Relaxed structures from a DFT study of SiCl3OCH(CH2N(CH3)2)(CH3) adsorbed on Si-terminated NiSi2(111)

They can include metastable forms and reference structures, such as a clean host or a free molecule. Learned potentials proposed many of the starting structures, and made any amorphous part.

A slab (C5Cl3H12NNi48OSi97), relaxed in rev-vdW-DF2 with the first 72 atoms held:
167
Lattice="13.3188 0 0 -6.6594 11.5344 0 0 0 30" pbc="T T F"
Si 2.22 0 6
Si 8.879 0 6
Si -1.11 1.922 6
Si 5.549 1.922 6
Si 2.22 3.845 6
Si 8.879 3.845 6
Si -1.11 5.767 6
Si 5.55 5.767 6
Si -4.44 7.69 6
Si 2.22 7.69 6
Si -1.11 9.612 6
Si 5.55 9.612 6
Ni 4.44 0 6.785
Ni 11.099 0 6.785
Ni 1.11 1.922 6.785
Ni 7.769 1.922 6.785
Ni -2.22 3.845 6.785
Ni 4.44 3.845 6.785
Ni 1.11 5.767 6.785
Ni 7.769 5.767 6.785
Ni -2.22 7.69 6.785
Ni 4.44 7.69 6.785
Ni -5.549 9.612 6.785
Ni 1.11 9.612 6.785
Si 0 0 7.57
Si 6.659 0 7.57
Si 3.33 1.922 7.57
Si 9.989 1.922 7.57
Si 0 3.845 7.57
Si 6.659 3.845 7.57
Si -3.33 5.767 7.57
Si 3.33 5.767 7.57
Si 0 7.69 7.57
Si 6.659 7.69 7.57
Si -3.33 9.612 7.57
Si 3.33 9.612 7.57
Si 4.44 0 9.139
Si 11.099 0 9.139
Si 1.11 1.922 9.139
Si 7.769 1.922 9.139
Si -2.22 3.845 9.139
Si 4.44 3.845 9.139
Si 1.11 5.767 9.139
Si 7.769 5.767 9.139
Si -2.22 7.69 9.139
Si 4.44 7.69 9.139
Si -5.549 9.612 9.139
Si 1.11 9.612 9.139
Ni 0 0 9.924
Ni 6.659 0 9.924
Ni 3.33 1.922 9.924
Ni 9.989 1.922 9.924
Ni 0 3.845 9.924
Ni 6.659 3.845 9.924
Ni -3.33 5.767 9.924
Ni 3.33 5.767 9.924
Ni 0 7.69 9.924
Ni 6.659 7.69 9.924
Ni -3.33 9.612 9.924
Ni 3.33 9.612 9.924
Si 2.22 0 10.709
Si 8.879 0 10.709
Si -1.11 1.922 10.709
Si 5.549 1.922 10.709
Si 2.22 3.845 10.709
Si 8.879 3.845 10.709
Si -1.11 5.767 10.709
Si 5.55 5.767 10.709
Si -4.44 7.69 10.709
Si 2.22 7.69 10.709
Si -1.11 9.612 10.709
Si 5.55 9.612 10.709
Si 0.004 0.01 12.276
Si 6.663 0.005 12.277
Si 3.335 1.931 12.273
Si 9.992 1.93 12.277
Si 0.005 3.856 12.275
Si 6.665 3.852 12.276
Si -3.324 5.777 12.278
Si 3.337 5.777 12.276
Si 0.007 7.699 12.277
Si 6.666 7.7 12.276
Si -3.325 9.62 12.276
Si 3.335 9.621 12.274
Ni 2.223 0.008 13.068
Ni 8.881 0.003 13.068
Ni -1.107 1.933 13.068
Ni 5.552 1.926 13.067
Ni 2.225 3.852 13.066
Ni 8.883 3.851 13.065
Ni -1.104 5.776 13.065
Ni 5.557 5.775 13.07
Ni -4.436 7.699 13.066
Ni 2.227 7.697 13.07
Ni -1.108 9.615 13.073
Ni 5.553 9.62 13.068
Si 11.101 0.005 13.849
Si 1.111 1.927 13.849
Si 4.443 3.849 13.847
Si 4.441 0.001 13.852
Si 7.772 1.926 13.851
Si -2.219 3.855 13.857
Si 1.112 5.772 13.853
Si 7.777 5.772 13.857
Si -2.22 7.689 13.863
Si 4.444 7.694 13.853
Si -5.548 9.615 13.854
Si 1.111 9.614 13.856
Si 2.226 0.009 15.444
Si 8.883 0.003 15.448
Si -1.111 1.939 15.442
Si 5.55 1.927 15.442
Si 2.224 3.85 15.442
Si 8.877 3.842 15.449
Si -1.09 5.777 15.45
Si 5.563 5.777 15.444
Si 2.226 7.701 15.449
Si 5.552 9.619 15.446
Si -4.444 7.71 15.45
Si -1.11 9.607 15.45
Ni 4.446 0.004 16.161
Ni 11.104 0.01 16.156
Ni 1.111 1.928 16.158
Ni 7.772 1.926 16.162
Ni -2.223 3.869 16.167
Ni 4.442 3.853 16.155
Ni 1.12 5.775 16.165
Ni 7.788 5.776 16.167
Ni -2.225 7.682 16.177
Ni 4.448 7.696 16.163
Ni -5.548 9.623 16.167
Ni 1.111 9.617 16.167
Si 0.001 0.009 16.887
Si 6.663 0.007 16.892
Si 3.333 1.929 16.901
Si 10 1.932 16.892
Si 0.008 3.847 16.887
Si 6.655 3.849 16.88
Si -3.326 5.779 16.948
Si 3.337 5.775 16.888
Si 0.001 7.696 16.906
Si 6.666 7.692 16.906
Si -3.326 9.62 16.895
Si 3.337 9.621 16.906
H 9.18 3.781 18.721
N 9.972 5.713 19.05
H -1.301 6.217 19.081
H -1.642 4.457 19.187
H 8.007 5.025 19.213
H 8.526 7.26 19.152
H -3.089 7.795 19.296
C 9.011 4.626 19.412
C -1.96 5.452 19.516
C -3.81 7.018 19.583
Cl 9.228 0.326 20.214
H 7.463 2.663 20.4
Cl 12.4 1.292 20.497
H -1.911 5.507 20.614
H -3.884 6.974 20.681
C 9.076 4.06 20.831
O 10.205 3.167 20.894
Si 10.504 1.606 21.171
C 7.756 3.385 21.176
H 6.965 4.145 21.253
H 9.285 4.853 21.57
H 7.825 2.865 22.141
Cl 10.413 1.196 23.178

A slab (C5Cl3H12NNi48OSi97), relaxed in rev-vdW-DF2 with the first 72 atoms held:
167
Lattice="13.3188 0 0 -6.6594 11.5344 0 0 0 30" pbc="T T F"
Si 2.22 0 6
Si 8.879 0 6
Si -1.11 1.922 6
Si 5.549 1.922 6
Si 2.22 3.845 6
Si 8.879 3.845 6
Si -1.11 5.767 6
Si 5.55 5.767 6
Si -4.44 7.69 6
Si 2.22 7.69 6
Si -1.11 9.612 6
Si 5.55 9.612 6
Ni 4.44 0 6.785
Ni 11.099 0 6.785
Ni 1.11 1.922 6.785
Ni 7.769 1.922 6.785
Ni -2.22 3.845 6.785
Ni 4.44 3.845 6.785
Ni 1.11 5.767 6.785
Ni 7.769 5.767 6.785
Ni -2.22 7.69 6.785
Ni 4.44 7.69 6.785
Ni -5.549 9.612 6.785
Ni 1.11 9.612 6.785
Si 0 0 7.57
Si 6.659 0 7.57
Si 3.33 1.922 7.57
Si 9.989 1.922 7.57
Si 0 3.845 7.57
Si 6.659 3.845 7.57
Si -3.33 5.767 7.57
Si 3.33 5.767 7.57
Si 0 7.69 7.57
Si 6.659 7.69 7.57
Si -3.33 9.612 7.57
Si 3.33 9.612 7.57
Si 4.44 0 9.139
Si 11.099 0 9.139
Si 1.11 1.922 9.139
Si 7.769 1.922 9.139
Si -2.22 3.845 9.139
Si 4.44 3.845 9.139
Si 1.11 5.767 9.139
Si 7.769 5.767 9.139
Si -2.22 7.69 9.139
Si 4.44 7.69 9.139
Si -5.549 9.612 9.139
Si 1.11 9.612 9.139
Ni 0 0 9.924
Ni 6.659 0 9.924
Ni 3.33 1.922 9.924
Ni 9.989 1.922 9.924
Ni 0 3.845 9.924
Ni 6.659 3.845 9.924
Ni -3.33 5.767 9.924
Ni 3.33 5.767 9.924
Ni 0 7.69 9.924
Ni 6.659 7.69 9.924
Ni -3.33 9.612 9.924
Ni 3.33 9.612 9.924
Si 2.22 0 10.709
Si 8.879 0 10.709
Si -1.11 1.922 10.709
Si 5.549 1.922 10.709
Si 2.22 3.845 10.709
Si 8.879 3.845 10.709
Si -1.11 5.767 10.709
Si 5.55 5.767 10.709
Si -4.44 7.69 10.709
Si 2.22 7.69 10.709
Si -1.11 9.612 10.709
Si 5.55 9.612 10.709
Si 0.005 0.009 12.274
Si 6.662 0.008 12.275
Si 3.333 1.933 12.276
Si 9.993 1.929 12.276
Si 0.004 3.853 12.276
Si 6.665 3.853 12.273
Si -3.324 5.776 12.277
Si 3.335 5.777 12.276
Si 0.003 7.698 12.278
Si 6.668 7.699 12.277
Si -3.325 9.622 12.276
Si 3.337 9.62 12.277
Ni 2.221 0.01 13.07
Ni 8.881 0.004 13.067
Ni -1.107 1.928 13.068
Ni 5.553 1.93 13.067
Ni 2.222 3.855 13.07
Ni 8.882 3.85 13.067
Ni -1.107 5.773 13.067
Ni 5.557 5.774 13.066
Ni -4.431 7.697 13.074
Ni 2.225 7.697 13.063
Ni -1.108 9.62 13.065
Ni 5.558 9.619 13.069
Si 11.1 0.003 13.849
Si 7.772 1.925 13.849
Si 4.441 3.849 13.848
Si 4.44 0.003 13.853
Si 1.111 1.928 13.853
Si -2.218 3.848 13.854
Si 1.109 5.777 13.858
Si 7.774 5.771 13.851
Si -2.212 7.694 13.864
Si 4.442 7.694 13.85
Si -5.545 9.616 13.856
Si 1.108 9.612 13.855
Si 2.22 0.008 15.449
Si -1.104 1.928 15.446
Si 5.556 1.931 15.443
Si 2.217 3.86 15.445
Si 8.881 3.852 15.444
Si 5.558 5.773 15.441
Si 2.236 7.695 15.446
Si -1.117 9.631 15.45
Si 5.557 9.622 15.448
Si 2.217 11.53 15.441
Si -1.113 5.761 15.453
Si -4.426 7.699 15.451
Ni 4.439 0.011 16.165
Ni 11.098 0.006 16.156
Ni 1.113 1.934 16.164
Ni 7.777 1.927 16.158
Ni -2.218 3.847 16.167
Ni 4.443 3.849 16.155
Ni 1.106 5.787 16.168
Ni 7.775 5.777 16.16
Ni -2.201 7.696 16.178
Ni 4.448 7.697 16.16
Ni -5.543 9.619 16.167
Ni 1.102 9.603 16.165
Si 0 0.009 16.907
Si 6.664 0.011 16.887
Si 3.332 1.933 16.889
Si 9.993 1.925 16.885
Si 0.007 3.857 16.906
Si 6.665 3.851 16.901
Si -3.327 5.773 16.895
Si 3.341 5.768 16.88
Si 0 7.695 16.948
Si 6.664 7.697 16.894
Si -3.324 9.617 16.907
Si 3.327 9.623 16.889
H 2.127 8.002 18.756
H -0.563 5.679 19.142
N 0.055 7.705 19.05
H -1.403 9.228 19.075
H 1.637 6.35 19.204
H 0.294 9.808 19.195
H -1.879 6.887 19.275
C 1.473 7.414 19.425
C -0.413 9.036 19.517
C -0.85 6.65 19.572
Cl 5.046 9.683 20.198
Cl 9.294 0.43 20.455
H 3.924 7.014 20.465
H -0.494 9.048 20.614
H -0.786 6.606 20.67
C 1.901 7.719 20.86
O 2.111 9.141 20.972
C 3.134 6.9 21.221
Si 3.321 10.187 21.176
H 2.862 5.836 21.276
H 1.092 7.49 21.575
H 3.529 7.205 22.2
Cl 3.766 10.386 23.168

A slab (C5Cl3H12NNi48OSi97), relaxed in rev-vdW-DF2 with the first 72 atoms held:
167
Lattice="13.3188 0 0 -6.6594 11.5344 0 0 0 30" pbc="T T F"
Si 2.22 0 6
Si 8.879 0 6
Si -1.11 1.922 6
Si 5.549 1.922 6
Si 2.22 3.845 6
Si 8.879 3.845 6
Si -1.11 5.767 6
Si 5.55 5.767 6
Si -4.44 7.69 6
Si 2.22 7.69 6
Si -1.11 9.612 6
Si 5.55 9.612 6
Ni 4.44 0 6.785
Ni 11.099 0 6.785
Ni 1.11 1.922 6.785
Ni 7.769 1.922 6.785
Ni -2.22 3.845 6.785
Ni 4.44 3.845 6.785
Ni 1.11 5.767 6.785
Ni 7.769 5.767 6.785
Ni -2.22 7.69 6.785
Ni 4.44 7.69 6.785
Ni -5.549 9.612 6.785
Ni 1.11 9.612 6.785
Si 0 0 7.57
Si 6.659 0 7.57
Si 3.33 1.922 7.57
Si 9.989 1.922 7.57
Si 0 3.845 7.57
Si 6.659 3.845 7.57
Si -3.33 5.767 7.57
Si 3.33 5.767 7.57
Si 0 7.69 7.57
Si 6.659 7.69 7.57
Si -3.33 9.612 7.57
Si 3.33 9.612 7.57
Si 4.44 0 9.139
Si 11.099 0 9.139
Si 1.11 1.922 9.139
Si 7.769 1.922 9.139
Si -2.22 3.845 9.139
Si 4.44 3.845 9.139
Si 1.11 5.767 9.139
Si 7.769 5.767 9.139
Si -2.22 7.69 9.139
Si 4.44 7.69 9.139
Si -5.549 9.612 9.139
Si 1.11 9.612 9.139
Ni 0 0 9.924
Ni 6.659 0 9.924
Ni 3.33 1.922 9.924
Ni 9.989 1.922 9.924
Ni 0 3.845 9.924
Ni 6.659 3.845 9.924
Ni -3.33 5.767 9.924
Ni 3.33 5.767 9.924
Ni 0 7.69 9.924
Ni 6.659 7.69 9.924
Ni -3.33 9.612 9.924
Ni 3.33 9.612 9.924
Si 2.22 0 10.709
Si 8.879 0 10.709
Si -1.11 1.922 10.709
Si 5.549 1.922 10.709
Si 2.22 3.845 10.709
Si 8.879 3.845 10.709
Si -1.11 5.767 10.709
Si 5.55 5.767 10.709
Si -4.44 7.69 10.709
Si 2.22 7.69 10.709
Si -1.11 9.612 10.709
Si 5.55 9.612 10.709
Si 0.004 0.013 12.276
Si 6.662 0.006 12.277
Si 3.336 1.932 12.274
Si 9.993 1.931 12.276
Si 0.006 3.855 12.276
Si 6.665 3.852 12.277
Si -3.325 5.775 12.278
Si 3.337 5.776 12.276
Si 0.005 7.697 12.276
Si 6.666 7.7 12.277
Si -3.326 9.622 12.276
Si 3.334 9.621 12.273
Ni 2.222 0.011 13.069
Ni 8.882 0.004 13.067
Ni -1.108 1.934 13.072
Ni 5.553 1.928 13.068
Ni 8.883 3.85 13.066
Ni 2.227 3.852 13.069
Ni -1.105 5.774 13.066
Ni 5.557 5.774 13.069
Ni -4.435 7.699 13.066
Ni 2.225 7.696 13.067
Ni -1.109 9.616 13.071
Ni 5.552 9.622 13.065
Si 11.1 0.006 13.849
Si 4.443 7.694 13.847
Si 4.442 0.003 13.851
Si 1.111 1.929 13.853
Si 7.772 1.927 13.853
Si 4.444 3.849 13.853
Si -2.221 3.854 13.864
Si 1.111 5.77 13.853
Si 7.778 5.772 13.858
Si -2.219 7.689 13.861
Si -5.547 9.616 13.851
Si 1.11 9.614 13.85
Si 2.225 0.012 15.447
Si 8.883 0.003 15.443
Si -1.109 1.94 15.447
Si 5.552 1.93 15.447
Si 2.227 3.851 15.447
Si 5.564 5.772 15.444
Si 2.224 7.699 15.443
Si -1.115 9.608 15.446
Si 5.55 9.623 15.439
Si 8.876 3.841 15.452
Si -1.092 5.772 15.451
Si -4.44 7.709 15.451
Ni 4.445 0.005 16.16
Ni 11.104 0.009 16.158
Ni 1.112 1.933 16.163
Ni 7.771 1.925 16.165
Ni -2.223 3.865 16.178
Ni 4.448 3.854 16.163
Ni 1.119 5.773 16.165
Ni 7.79 5.775 16.167
Ni -2.224 7.678 16.173
Ni 4.442 7.695 16.154
Ni -5.547 9.625 16.161
Ni 1.109 9.619 16.159
Si 0.003 0.01 16.89
Si 6.662 0.005 16.886
Si 3.336 1.931 16.904
Si 9.993 1.926 16.888
Si 0.002 3.851 16.903
Si 6.667 3.857 16.904
Si 3.336 5.775 16.89
Si 0.005 7.697 16.891
Si 6.656 7.701 16.874
Si -3.323 9.62 16.899
Si 3.333 9.619 16.901
Si -3.324 5.769 16.959
H -3.838 7.817 18.904
H 8.082 6.724 19.013
H 10.069 3.687 19.131
H -1.331 5.211 19.118
N 9.958 5.791 19.073
H 8.405 4.351 19.177
H -1.613 6.973 19.274
C 9.075 6.937 19.436
C 9.434 4.482 19.544
C -1.976 5.979 19.569
Cl 5.556 6.091 20.178
H 7.249 8.646 20.496
H -4.483 9.446 20.547
H 9.444 4.441 20.641
H -1.946 5.872 20.664
C 8.927 7.317 20.906
C 8.221 8.662 21.014
H -3.405 7.389 21.391
O 8.244 6.275 21.644
Si 6.687 5.898 21.874
H 8.06 8.926 22.067
Cl 6.68 3.947 22.464
Cl 5.838 7.044 23.34

A slab (C5Cl3H12NNi48OSi97), relaxed in rev-vdW-DF2 with the first 72 atoms held:
167
Lattice="13.3188 0 0 -6.6594 11.5344 0 0 0 30" pbc="T T F"
Si 2.22 0 6
Si 8.879 0 6
Si -1.11 1.922 6
Si 5.549 1.922 6
Si 2.22 3.845 6
Si 8.879 3.845 6
Si -1.11 5.767 6
Si 5.55 5.767 6
Si -4.44 7.69 6
Si 2.22 7.69 6
Si -1.11 9.612 6
Si 5.55 9.612 6
Ni 4.44 0 6.785
Ni 11.099 0 6.785
Ni 1.11 1.922 6.785
Ni 7.769 1.922 6.785
Ni -2.22 3.845 6.785
Ni 4.44 3.845 6.785
Ni 1.11 5.767 6.785
Ni 7.769 5.767 6.785
Ni -2.22 7.69 6.785
Ni 4.44 7.69 6.785
Ni -5.549 9.612 6.785
Ni 1.11 9.612 6.785
Si 0 0 7.57
Si 6.659 0 7.57
Si 3.33 1.922 7.57
Si 9.989 1.922 7.57
Si 0 3.845 7.57
Si 6.659 3.845 7.57
Si -3.33 5.767 7.57
Si 3.33 5.767 7.57
Si 0 7.69 7.57
Si 6.659 7.69 7.57
Si -3.33 9.612 7.57
Si 3.33 9.612 7.57
Si 4.44 0 9.139
Si 11.099 0 9.139
Si 1.11 1.922 9.139
Si 7.769 1.922 9.139
Si -2.22 3.845 9.139
Si 4.44 3.845 9.139
Si 1.11 5.767 9.139
Si 7.769 5.767 9.139
Si -2.22 7.69 9.139
Si 4.44 7.69 9.139
Si -5.549 9.612 9.139
Si 1.11 9.612 9.139
Ni 0 0 9.924
Ni 6.659 0 9.924
Ni 3.33 1.922 9.924
Ni 9.989 1.922 9.924
Ni 0 3.845 9.924
Ni 6.659 3.845 9.924
Ni -3.33 5.767 9.924
Ni 3.33 5.767 9.924
Ni 0 7.69 9.924
Ni 6.659 7.69 9.924
Ni -3.33 9.612 9.924
Ni 3.33 9.612 9.924
Si 2.22 0 10.709
Si 8.879 0 10.709
Si -1.11 1.922 10.709
Si 5.549 1.922 10.709
Si 2.22 3.845 10.709
Si 8.879 3.845 10.709
Si -1.11 5.767 10.709
Si 5.55 5.767 10.709
Si -4.44 7.69 10.709
Si 2.22 7.69 10.709
Si -1.11 9.612 10.709
Si 5.55 9.612 10.709
Si 0.009 0.01 12.277
Si 6.663 0.008 12.278
Si 3.334 1.933 12.276
Si 9.996 1.931 12.276
Si 0.005 3.855 12.274
Si 6.663 3.853 12.275
Si -3.325 5.774 12.276
Si 3.333 5.778 12.276
Si 0.004 7.699 12.276
Si 6.666 7.698 12.273
Si -3.324 9.621 12.277
Si 3.336 9.622 12.276
Ni 2.229 0.008 13.074
Ni 8.885 0.008 13.063
Ni -1.101 1.93 13.069
Ni 5.551 1.931 13.066
Ni 8.882 3.849 13.067
Ni 2.222 3.855 13.069
Ni -1.106 5.773 13.068
Ni 5.553 5.776 13.067
Ni -4.436 7.695 13.068
Ni 2.222 7.7 13.07
Ni -1.107 9.618 13.068
Ni 5.558 9.619 13.066
Si -2.218 3.849 13.849
Si 7.772 5.77 13.849
Si 4.442 7.695 13.848
Si 4.448 0.004 13.865
Si 11.102 0.004 13.851
Si 1.115 1.927 13.856
Si 7.768 1.923 13.855
Si 4.441 3.848 13.853
Si 1.111 5.773 13.853
Si -2.217 7.694 13.854
Si -5.544 9.617 13.852
Si 1.11 9.622 13.858
Si 8.897 0.006 15.446
Si -1.102 1.933 15.448
Si 8.878 3.841 15.441
Si 2.22 3.854 15.449
Si -1.103 5.774 15.446
Si 5.556 5.776 15.442
Si -4.437 7.698 15.444
Si 2.218 7.705 15.445
Si 5.559 9.619 15.442
Si 2.235 0.01 15.451
Si 5.543 1.942 15.45
Si -1.113 9.606 15.453
Ni 4.46 0.007 16.18
Ni 11.108 0.008 16.161
Ni 1.117 1.93 16.167
Ni 7.763 1.914 16.164
Ni -2.219 3.852 16.155
Ni 4.44 3.857 16.165
Ni 1.114 5.78 16.163
Ni 7.778 5.773 16.158
Ni -2.217 7.693 16.167
Ni 4.444 7.695 16.155
Ni -5.543 9.622 16.161
Ni 1.107 9.633 16.168
Si 0.005 0.008 16.895
Si 6.66 0.006 16.948
Si 3.336 1.928 16.907
Si 9.988 1.935 16.89
Si 0.001 3.855 16.906
Si 6.666 3.857 16.886
Si -3.325 5.771 16.884
Si 3.333 5.778 16.888
Si 0.008 7.703 16.907
Si 6.666 7.696 16.901
Si -3.326 9.619 16.897
Si 3.342 9.613 16.88
H 8.793 0.306 18.72
N 6.724 0.019 19.05
H 5.255 1.53 19.081
H 6.948 2.125 19.185
H -0.541 9.525 19.152
H 1.648 10.203 19.221
H -1.863 10.726 19.295
C 1.488 11.272 19.414
C 6.25 1.349 19.516
C -0.828 10.496 19.582
Cl 11.761 2.091 20.216
H 3.963 10.926 20.407
Cl 9.334 4.352 20.489
H 6.178 1.364 20.613
H -0.754 10.454 20.68
C 8.603 0.088 20.831
O 8.81 1.513 20.883
Si 10.01 2.554 21.166
C 3.19 10.821 21.182
H 2.93 9.756 21.266
H 1.153 11.41 21.571
H 3.605 11.149 22.146
Cl 10.401 2.68 23.175
